Relaxed structures: Pm-3m PbTiO3(100) on F-43m AlAs(100)

2 cells of PbTiO3(100) on 2 of AlAs(100), with [01-1] along [001]; the film is strained by +2.0% and +2.0% in the plane and −1.3% along its normal. The learned potential PET-MAD placed the film on the substrate, for up to three pairs of terminations. DFT then relaxed up to 6 Å on each side of the interface, with the rest of the substrate held and the rest of the film rigid, and the same atoms of each slab alone.

The interface (14 Al, 14 As, 30 O, 10 Pb and 10 Ti atoms), relaxed in r2SCAN+rVV10:
78
Lattice="4.0073 4.0073 0 -4.0073 4.0073 0 0 0 50.4" pbc="T T F"
As -2.002 3.728 6.702
As 2.004 4.293 6.705
Al 2.007 2.007 6.881
Al -4.006 4.005 8.174
Al 0 4.005 8.174
As 0.015 2 9.624
As -0.015 6.009 9.624
Al -2.004 2.004 11.037
Al 2.004 2.004 11.037
As -2.004 4.007 12.454
As 2.004 4.007 12.454
Al 0 0 13.87
Al 0 4.007 13.87
As 0 2.004 15.287
As 0 6.011 15.287
Al -2.004 2.004 16.704
Al 2.004 2.004 16.704
As -2.004 4.007 18.121
As 2.004 4.007 18.121
Al 0 0.032 19.529
Al 0.002 3.986 19.538
As 0.006 6.024 20.896
As 0.004 2.001 20.996
Al -1.936 5.998 22.368
Al 1.945 6.003 22.371
As -1.966 3.998 23.769
As 2.039 3.999 23.757
Al 0.073 3.196 25.142
O -1.296 2.265 26.069
O 1.504 2.342 26.115
Ti 2.364 4.497 26.269
Ti -2.04 4.586 26.255
O -3.9 3.984 26.386
O -0.008 4.538 26.366
O -1.981 4.237 28.233
O 2.093 4.259 28.221
Pb 0.114 2.731 28.317
Pb 0.175 6.58 28.311
O 0.061 0.287 30.215
O -1.923 2.32 30.208
O 2.045 2.329 30.206
O 0.053 4.352 30.194
Ti -1.883 4.504 30.19
Ti 2.165 4.49 30.192
Pb 0.085 2.379 32.127
O -1.919 4.383 32.127
O 2.089 4.383 32.127
Pb 0.085 6.386 32.127
O 0.085 0.375 34.067
O -1.919 2.379 34.067
O 2.089 2.379 34.067
Ti -1.919 4.383 34.067
O 0.085 4.383 34.067
Ti 2.089 4.383 34.067
Pb 0.085 2.379 36.007
O -1.919 4.383 36.007
O 2.089 4.383 36.007
Pb 0.085 6.386 36.007
O 0.085 0.375 37.947
O -1.919 2.379 37.947
O 2.089 2.379 37.947
Ti -1.919 4.383 37.947
O 0.085 4.383 37.947
Ti 2.089 4.383 37.947
Pb 0.279 2.558 39.833
Pb 0.279 6.565 39.833
O -1.998 4.31 39.882
O 2.009 4.31 39.882
O 0.04 0.263 41.846
O 0.04 4.27 41.846
O -2.03 2.337 41.858
O 1.977 2.337 41.858
Ti -1.783 4.481 41.883
Ti 2.224 4.481 41.883
Pb 0.47 2.627 43.669
O -2.041 4.317 43.723
O 1.967 4.317 43.723
Pb 0.47 6.635 43.669

The strained slab of Pm-3m PbTiO3(100) alone (30 O, 10 Pb and 10 Ti atoms), relaxed in r2SCAN+rVV10:
50
Lattice="4.0073 4.0073 0 -4.0073 4.0073 0 0 0 30.72" pbc="T T F"
O 0.17 0.331 6.653
O -1.848 2.32 6.653
O 2.159 2.32 6.653
O 0.17 4.338 6.653
Ti -2.015 4.506 6.778
Ti 1.992 4.506 6.778
Pb -0.048 2.541 8.425
Pb -0.048 6.548 8.425
O -1.847 4.336 8.578
O 2.161 4.336 8.578
O 0.144 0.351 10.553
O -1.868 2.347 10.553
O 2.139 2.347 10.553
O 0.144 4.358 10.553
Ti -2.019 4.51 10.577
Ti 1.988 4.51 10.577
Pb 0.09 2.4 12.477
O -1.913 4.404 12.477
O 2.094 4.404 12.477
Pb 0.09 6.407 12.477
O 0.09 0.397 14.417
O -1.913 2.4 14.417
O 2.094 2.4 14.417
Ti -1.913 4.404 14.417
O 0.09 4.404 14.417
Ti 2.094 4.404 14.417
Pb 0.09 2.4 16.357
O -1.913 4.404 16.357
O 2.094 4.404 16.357
Pb 0.09 6.407 16.357
O 0.09 0.397 18.297
O -1.913 2.4 18.297
O 2.094 2.4 18.297
Ti -1.913 4.404 18.297
O 0.09 4.404 18.297
Ti 2.094 4.404 18.297
Pb 0.284 2.579 20.183
O -1.993 4.331 20.232
O 2.014 4.331 20.232
Pb 0.284 6.587 20.183
O 0.045 0.284 22.196
O -2.025 2.358 22.208
O 1.983 2.358 22.208
O 0.045 4.291 22.196
Ti -1.778 4.502 22.233
Ti 2.229 4.502 22.233
Pb 0.476 2.648 24.018
Pb 0.476 6.656 24.018
O -2.035 4.338 24.073
O 1.972 4.338 24.073

The interface (14 Al, 14 As, 30 O, 10 Pb and 10 Ti atoms), relaxed in r2SCAN+rVV10:
78
Lattice="4.0073 4.0073 0 -4.0073 4.0073 0 0 0 50.4" pbc="T T F"
As -2.002 3.728 6.536
As 2.004 4.293 6.538
Al 2.007 2.007 6.714
Al -4.006 4.005 8.007
Al 0 4.005 8.008
As 0.015 2 9.458
As -0.015 6.009 9.457
Al -2.004 2.004 10.87
Al 2.004 2.004 10.87
As -2.004 4.007 12.287
As 2.004 4.007 12.287
Al 0 0 13.704
Al 0 4.007 13.704
As 0 2.004 15.121
As 0 6.011 15.121
Al -2.004 2.004 16.537
Al 2.004 2.004 16.537
As -2.004 4.007 17.954
As 2.004 4.007 17.954
Al 0 0.002 19.372
Al 0 3.993 19.369
As 0 1.999 20.8
As 0.001 6.002 20.767
Al -1.983 5.966 22.202
Al 1.984 5.966 22.204
As -2.208 3.975 23.654
As 2.211 3.973 23.655
Al 0.002 3.885 24.496
O -0.012 3.894 26.26
Pb -2.122 5.43 26.407
Pb 2.16 5.437 26.404
O -0.005 0.058 26.531
O -1.999 3.941 28.326
O 1.971 3.943 28.317
O -0.022 5.856 28.322
Ti 0.043 7.657 28.32
O -0.016 1.938 28.374
Ti 0.038 3.732 28.358
O -0.014 3.913 30.273
Pb -1.982 5.616 30.293
Pb 2.085 5.618 30.293
O -0.022 7.947 30.288
O 0.003 1.828 32.22
O -2 3.832 32.22
Ti 0.003 3.832 32.22
O 2.007 3.832 32.22
O 0.003 5.836 32.22
Ti 0.003 7.839 32.22
O 0.003 3.832 34.16
Pb -2 5.836 34.16
Pb 2.007 5.836 34.16
O 0.003 7.839 34.16
O 0.003 1.828 36.101
O -2 3.832 36.101
Ti 0.003 3.832 36.101
O 2.007 3.832 36.101
O 0.003 5.836 36.101
Ti 0.003 7.839 36.101
O 0.003 3.832 38.041
Pb -2 5.836 38.041
Pb 2.007 5.836 38.041
O 0.003 7.839 38.041
Ti -0.109 3.757 39.938
Ti -0.109 7.765 39.938
O 0.068 1.863 39.956
O -1.935 3.844 39.953
O 2.072 3.844 39.953
O 0.068 5.87 39.956
O 0.084 3.82 41.935
O 0.084 7.827 41.935
Pb 1.815 1.896 42.085
Pb 1.814 5.903 42.085
Ti -0.117 3.931 43.736
Ti 3.89 3.931 43.736
O 0.066 1.778 43.862
O -1.923 3.803 43.872
O 2.085 3.803 43.872
O 0.066 5.785 43.862

The strained slab of Pm-3m PbTiO3(100) alone (30 O, 10 Pb and 10 Ti atoms), relaxed in r2SCAN+rVV10:
50
Lattice="4.0073 4.0073 0 -4.0073 4.0073 0 0 0 30.72" pbc="T T F"
O 0.112 4.101 6.65
Pb 2.188 5.408 6.658
Pb -1.6 5.628 6.664
O -0.289 7.711 6.651
O 0.139 1.836 8.418
O -2.027 3.679 8.417
Ti 0.11 3.677 8.487
Ti 0.135 7.711 8.488
O 1.945 4.132 8.599
O -0.316 5.878 8.6
O -0.081 3.863 10.476
Pb 2.162 5.641 10.534
Pb -1.826 5.66 10.536
O -0.047 7.906 10.475
O 0.003 1.811 12.418
O -2 3.814 12.418
Ti 0.004 3.814 12.418
O 2.007 3.814 12.418
O 0.004 5.818 12.418
Ti 0.004 7.822 12.418
O 0.004 3.814 14.358
Pb -2 5.818 14.358
Pb 2.007 5.818 14.358
O 0.004 7.822 14.358
O 0.003 1.811 16.299
O -2 3.814 16.299
Ti 0.004 3.814 16.299
O 2.007 3.814 16.299
O 0.004 5.818 16.299
Ti 0.004 7.822 16.299
O 0.004 3.814 18.239
Pb -2 5.818 18.239
Pb 2.007 5.818 18.239
O 0.004 7.822 18.239
Ti -0.109 3.74 20.136
Ti -0.109 7.747 20.136
O 0.068 1.845 20.154
O -1.935 3.827 20.151
O 2.072 3.827 20.151
O 0.068 5.852 20.154
O 0.084 3.802 22.133
O 0.085 7.81 22.133
Pb 1.815 1.878 22.283
Pb 1.815 5.885 22.283
Ti -0.117 3.913 23.934
Ti 3.89 3.913 23.934
O 0.067 1.76 24.06
O -1.923 3.785 24.07
O 2.085 3.785 24.07
O 0.067 5.767 24.06
